Relaxed surfaces of GaSnO3 (P-31m)

Miller indices refer to the conventional cell with roughly a = 5.1 Å, c = 6.5 Å. A slab's termination, or an adsorbate's site, needn't be the most stable one. Unless it was free, the lattice is the bulk crystal's, which may come from another functional.

A (0001) slab (4 Ga, 12 O and 4 Sn atoms), relaxed in PBEsol:
20
Lattice="5.1267 0 0 -2.5633 4.4398 0 0 0 24.4227" pbc="T T F"
Sn 0 0 7.096
O 3.291 0 7.904
O 0.918 1.59 7.904
O -1.646 2.85 7.904
Ga 2.563 1.48 8.983
Ga 0 2.96 8.983
O 1.852 0 10.087
O -0.926 1.604 10.087
O 1.637 2.836 10.087
Sn 0 0 10.805
Sn 0 0 13.617
O 3.275 0 14.335
O 0.926 1.604 14.335
O -1.637 2.836 14.335
Ga 2.563 1.48 15.44
Ga 0 2.96 15.44
O 1.836 0 16.518
O -0.918 1.59 16.518
O 1.646 2.85 16.518
Sn 0 0 17.326

A (2-1-11) slab (20 Ga, 60 O and 20 Sn atoms), relaxed in PBEsol with the first 38 atoms held:
100
Lattice="8.8797 0 0 0 13.9195 0 0 0 26.1957" pbc="T T F"
Sn 4.44 4.539 11.683
Sn 0 11.499 11.683
O 2.844 1.474 11.906
O 6.035 1.474 11.906
O 1.596 8.434 11.906
O 7.284 8.434 11.906
O 0 1.548 12.093
O 4.44 8.508 12.093
Ga 1.48 2.832 12.359
Ga 7.4 2.832 12.359
Ga 2.96 9.792 12.359
Ga 5.92 9.792 12.359
O 0 4.116 12.626
O 4.44 11.076 12.626
O 2.844 4.19 12.812
O 6.035 4.19 12.812
O 1.596 11.15 12.812
O 7.284 11.15 12.812
Sn 4.44 1.125 13.035
Sn 0 8.085 13.035
Sn 0 5.483 14.066
Sn 4.44 12.443 14.066
O 1.596 2.418 14.289
O 7.284 2.418 14.289
O 2.844 9.378 14.289
O 6.035 9.378 14.289
O 4.44 2.492 14.476
O 0 9.452 14.476
Ga 2.96 3.776 14.742
Ga 5.92 3.776 14.742
Ga 1.48 10.736 14.742
Ga 7.4 10.736 14.742
O 4.44 5.061 15.009
O 0 12.02 15.009
O 1.596 5.134 15.195
O 7.284 5.134 15.195
O 2.844 12.094 15.195
O 6.035 12.094 15.195
O 6.052 0.316 6.73
O 2.807 0.537 6.722
O 7.254 7.886 6.728
O 1.347 6.083 7.141
O 4.39 6.692 7.087
Ga 5.617 7.916 7.532
Sn 0.037 7.455 7.562
O 4.847 9.579 7.574
O 0.007 13.103 7.633
Sn 4.396 13.839 7.633
Ga 7.566 0.42 7.697
Ga 1.288 0.465 7.676
Ga 2.787 7.121 7.702
O 8.841 1.883 7.762
O 1.63 8.705 7.869
O 4.03 12.293 8.734
Sn 8.871 3.699 8.987
O 4.446 1.126 9.22
Sn 4.473 10.491 9.226
O 5.972 7.678 9.443
O 1.708 0.52 9.553
O 7.145 0.475 9.571
O 2.846 7.282 9.631
O 8.732 7.658 9.56
Ga 1.508 8.784 9.884
Ga 2.943 1.946 10.059
Ga 5.932 1.938 10.063
Ga 7.397 8.871 10.088
O 4.434 3.251 10.234
O 0.02 10.119 10.234
O 1.562 3.178 10.347
O 7.308 3.162 10.359
O 2.891 10.061 10.358
O 6.089 10.264 10.406
Sn 0.001 0.217 10.603
Sn 4.5 7.121 10.695
Sn 0.016 2.041 15.417
Sn 4.457 8.896 15.497
O 0.534 0.478 16.523
O 6.17 3.096 16.579
Sn 4.457 6.304 16.638
O 1.598 10.174 16.62
O 2.932 3.487 16.75
Sn 8.872 8.887 16.824
O 7.613 10.538 16.75
O 0.131 3.365 16.891
Sn 8.624 12.48 16.927
Ga 7.434 4.444 17.006
O 4.501 10.45 16.955
Ga 2.894 11.48 17.047
Ga 1.506 4.855 17.098
O 6.007 7.588 17.095
Ga 5.624 12.008 17.078
O 4.007 12.958 17.55
O 2.779 6.092 17.689
O 8.616 5.655 17.809
Sn 2.386 0.418 17.94
O 6.966 12.958 17.853
Sn 4.628 3.193 17.99
O 5.754 5.176 17.992
O 1.453 12.432 18.016
Sn 7.031 6.845 18.739

A (11-23) slab (14 Ga, 42 O and 14 Sn atoms), relaxed in PBEsol:
70
Lattice="8.8797 0 0 -4.4398 10.05 0 0 0 25.8324" pbc="T T F"
O 5.32 2.632 6.902
O 2.13 1.81 7.223
O 8.221 1.438 7.629
Ga 6.785 2.613 7.969
Sn 3.698 2.919 7.976
Ga 2.718 0.228 8.151
O -0.108 9.439 8.211
Ga 0.683 2.757 8.337
O -0.841 3.948 8.388
O -3.154 9.222 8.398
O 2.062 3.959 8.728
Sn -1.009 6.126 8.972
Sn 8.549 0.031 9.064
O 4.572 4.25 9.21
O 3.464 1.522 9.491
O 6.237 2.091 9.733
O 2.45 9.355 9.729
Sn 5.127 0.306 9.814
O 0.446 1.702 10.043
Ga 3.024 4.299 10.399
O 6.203 5.819 10.531
Ga 5.854 3.826 10.577
Sn 4.52 7.366 10.587
O 2.908 6.104 10.701
O -0.016 6.119 10.764
O -1.535 3.81 11.746
O 1.635 3.955 11.661
Sn 0.114 2.725 11.767
O 4.391 3.701 11.756
Ga 1.466 5.985 12.036
Ga -1.428 5.899 12.099
Sn 0.021 9.037 12.24
O -1.613 7.89 12.322
O 1.603 7.871 12.445
O 4.498 8.024 12.533
O 0.021 5.663 13.332
O 2.868 5.83 13.432
O 6.04 5.812 13.451
Sn 4.426 4.63 13.552
Ga 3.046 7.723 13.765
Ga -2.95 7.789 13.812
O 0.09 10.04 14.015
Sn -0.014 0.976 14.08
O 2.874 9.827 14.084
O -2.862 9.863 14.137
O 4.468 7.681 15.12
O -1.513 7.841 15.104
Sn 0.015 6.417 15.236
O 1.681 7.652 15.2
Ga -1.338 9.769 15.248
Ga 1.477 9.5 15.303
O -0.403 2.042 15.77
Sn 3.787 3.233 15.945
O 2.062 4.264 15.927
O 2.716 1.444 16.113
O 5.497 2.055 16.289
O 0.006 9.384 16.582
Sn 0.35 3.782 16.691
O 2.542 9.743 17.006
Sn 4.06 7.936 17.106
Ga 8.227 1.087 17.512
O -1.315 4.483 17.451
Ga 6.156 3.408 17.65
O 4.485 4.098 17.618
O -3.706 9.841 17.611
Sn 5.202 0.692 17.818
Ga 2.088 1.072 17.876
O 0.734 2.374 18.142
O 6.749 1.81 18.596
O 3.586 0.953 18.907

A (11-20) slab (10 Ga, 30 O and 10 Sn atoms), relaxed in PBEsol:
50
Lattice="6.4705 0 0 0 8.8797 0 0 0 26.3759" pbc="T T F"
O 1.031 1.551 7.039
O 1.031 7.329 7.039
O 1.78 4.44 7.404
Sn 0.418 0 8.033
Ga 0.782 3.065 7.979
Ga 0.782 5.815 7.979
O 5.861 4.44 8.556
O 5.53 1.39 8.964
O 5.53 7.489 8.964
Sn 4.007 0 9.435
O 1.368 2.816 9.811
O 1.368 6.064 9.811
O 1.155 0 9.98
Sn 4.919 4.44 10.315
Ga 0.152 1.529 10.618
Ga 0.152 7.351 10.618
Sn 2.096 4.44 10.718
O 5.27 0 11.307
O 5.491 2.881 11.442
O 5.491 5.999 11.442
O 1.095 1.593 12.335
O 1.095 7.286 12.335
O 1.168 4.44 12.503
Sn 1.86 0 13.198
Sn 4.611 0 13.178
Ga 0 2.995 13.188
Ga 0 5.884 13.188
O 5.303 4.44 13.873
O 5.375 1.593 14.041
O 5.375 7.286 14.041
O 0.98 2.881 14.934
O 0.98 5.999 14.934
O 1.201 0 15.068
Sn 4.375 4.44 15.657
Ga 6.319 1.529 15.758
Ga 6.319 7.351 15.758
Sn 1.552 4.44 16.061
O 5.316 0 16.396
O 5.103 2.816 16.565
O 5.103 6.064 16.565
Sn 2.463 0 16.941
O 0.94 1.39 17.412
O 0.94 7.489 17.412
O 0.61 4.44 17.82
Sn 6.053 0 18.343
Ga 5.689 3.065 18.397
Ga 5.689 5.815 18.397
O 4.69 4.44 18.971
O 5.439 1.551 19.337
O 5.439 7.329 19.337
